Relaxed structures: Au(111) on YAlO3(100) (orthorhombic perovskite structure)

The metal film is strained to fit the substrate, and the learned potential PET-MAD placed it. DFT then relaxed the substrate's upper half and the film's two nearest planes, with the rest of the film rigid.

The substrate's slab alone (16 Al, 48 O and 16 Y atoms), relaxed in r2SCAN+rVV10:
80
Lattice="0 5.1685 0 -14.7242 0 0 0 0 30.2379" pbc="T T F"
O -14.608 1.645 5.5
O -11.162 1.644 5.5
O -7.245 1.645 5.5
O -3.8 1.644 5.5
Y -9.204 2.442 6.146
Y -1.841 2.442 6.146
O -12.885 4.74 6.19
O -5.522 4.74 6.19
O -9.203 0.217 6.425
O -1.841 0.217 6.425
Al -14.622 0.127 6.499
Al -11.147 0.127 6.499
Al -7.26 0.127 6.499
Al -3.785 0.127 6.499
Y -12.885 2.555 6.552
Y -5.522 2.555 6.552
O -10.752 3.669 7.439
O -7.655 3.669 7.439
O -3.39 3.669 7.439
O -0.292 3.669 7.439
O -14.404 1.036 8.054
O -11.364 1.036 8.054
O -7.042 1.036 8.054
O -4.002 1.036 8.054
Y -9.203 5.053 8.748
Y -1.841 5.053 8.748
O -12.884 3.032 8.93
O -5.522 3.032 8.93
Al -14.692 2.597 9.038
Al -11.076 2.597 9.038
Al -7.33 2.597 9.038
Al -3.714 2.597 9.038
O -9.203 2.171 9.087
O -1.841 2.171 9.087
Y -12.884 0.053 9.427
Y -5.522 0.053 9.427
O -10.72 4.101 10.169
O -7.685 4.101 10.169
O -3.358 4.101 10.169
O -0.323 4.101 10.169
O -14.406 1.522 10.659
O -11.362 1.522 10.659
O -7.044 1.522 10.659
O -4 1.522 10.659
Y -9.203 2.634 11.377
Y -1.841 2.634 11.377
O -12.884 4.752 11.712
O -5.522 4.752 11.712
Al -11.012 0.01 11.772
Al -7.394 0.01 11.772
Al -3.65 0.01 11.772
Al -0.031 0.01 11.772
O -9.203 0.443 11.88
O -1.841 0.443 11.88
Y -12.884 2.468 12.068
Y -5.522 2.468 12.068
O -10.723 3.617 12.753
O -7.683 3.617 12.753
O -3.361 3.617 12.753
O -0.321 3.617 12.753
O -14.43 1.079 13.378
O -11.337 1.08 13.378
O -7.068 1.079 13.378
O -3.975 1.08 13.378
Al -10.94 2.709 14.31
Al -7.466 2.709 14.31
Al -3.577 2.709 14.31
Al -0.104 2.709 14.31
Y -9.203 5.138 14.257
Y -1.841 5.138 14.257
O -12.884 2.803 14.386
O -5.522 2.803 14.386
O -9.203 2.153 14.617
O -1.841 2.153 14.617
Y -12.884 5.025 14.677
Y -5.522 5.025 14.677
O -10.924 4.224 15.312
O -7.482 4.224 15.312
O -3.562 4.224 15.312
O -0.12 4.224 15.312

The strained film alone (40 Au atoms), relaxed in r2SCAN+rVV10:
40
Lattice="0 5.1685 0 -14.7242 0 0 0 0 30.2379" pbc="T T F"
Au -14.37 0.355 17.309
Au -11.425 0.355 17.309
Au -8.481 0.355 17.309
Au -5.536 0.355 17.309
Au -2.591 0.355 17.309
Au -12.898 2.939 17.309
Au -9.953 2.939 17.309
Au -7.008 2.939 17.309
Au -4.063 2.939 17.309
Au -1.119 2.939 17.309
Au -14.369 2.06 19.612
Au -11.424 2.06 19.612
Au -8.48 2.06 19.612
Au -5.535 2.06 19.612
Au -2.59 2.06 19.612
Au -12.897 4.644 19.612
Au -9.952 4.644 19.612
Au -7.007 4.644 19.612
Au -4.062 4.644 19.612
Au -1.118 4.644 19.612
Au -12.893 1.187 21.89
Au -9.948 1.187 21.89
Au -7.004 1.187 21.89
Au -4.059 1.187 21.89
Au -1.114 1.187 21.89
Au -14.366 3.771 21.89
Au -11.421 3.771 21.89
Au -8.476 3.771 21.89
Au -5.531 3.771 21.89
Au -2.586 3.771 21.89
Au -14.366 0.326 24.257
Au -11.421 0.326 24.257
Au -8.476 0.326 24.257
Au -5.531 0.326 24.257
Au -2.586 0.326 24.257
Au -12.893 2.91 24.257
Au -9.948 2.91 24.257
Au -7.004 2.91 24.257
Au -4.059 2.91 24.257
Au -1.114 2.91 24.257
